Relaxed surfaces of Ti2AlB6 (P6/mmm)

Miller indices refer to the conventional cell with roughly a = 3.0 Å, c = 9.8 Å. A slab's termination, or an adsorbate's site, needn't be the most stable one. Unless it was free, the lattice is the bulk crystal's, which may come from another functional.

A (0001) slab (4 Al, 24 B and 8 Ti atoms), relaxed in r2SCAN:
36
Lattice="3.0041 0 0 0 5.2032 0 0 0 34.3033" pbc="T T F"
Al 0 0 7.537
B 0 1.732 8.999
B 0 3.471 8.999
B 1.502 0.874 9.058
B 1.502 4.33 9.058
Ti 1.502 2.602 10.598
Ti 0 0 10.652
B 1.502 0.869 12.244
B 0 1.736 12.243
B 0 3.468 12.243
B 1.502 4.334 12.244
Ti 0 0 13.842
Ti 1.502 2.602 13.839
B 1.502 0.867 15.528
B 0 1.734 15.528
B 0 3.469 15.528
B 1.502 4.336 15.528
Al 0 0 17.153
Al 1.502 2.602 17.151
B 1.502 0.867 18.775
B 0 1.734 18.775
B 0 3.469 18.775
B 1.502 4.336 18.775
Ti 0 0 20.464
Ti 1.502 2.602 20.461
B 1.502 0.866 22.061
B 0 1.732 22.059
B 0 3.471 22.059
B 1.502 4.337 22.061
Ti 0 0 23.706
Ti 1.502 2.602 23.651
B 0 1.728 25.245
B 0 3.475 25.245
B 1.502 0.87 25.304
B 1.502 4.333 25.304
Al 1.502 2.602 26.766

A (0001) slab (2 Al, 12 B and 4 Ti atoms), relaxed in r2SCAN with the first 9 atoms held:
18
Lattice="3.0041 0 0 -1.502 2.6016 0 0 0 32.6813" pbc="T T F"
B 1.502 0.867 12.251
B 0 1.734 12.251
Ti 0 0 13.837
B 1.502 0.867 15.53
B 0 1.734 15.53
Al 0 0 17.152
B 1.502 0.867 18.774
B 0 1.734 18.774
Ti 0 0 20.466
Al 0 0 7.324
B 1.502 0.867 8.989
B 0 1.734 8.989
Ti 0 0 10.655
B 1.502 0.867 22.069
B 0 1.734 22.069
Ti 0 0 23.721
B 1.502 0.867 25.234
B 0 1.734 25.234
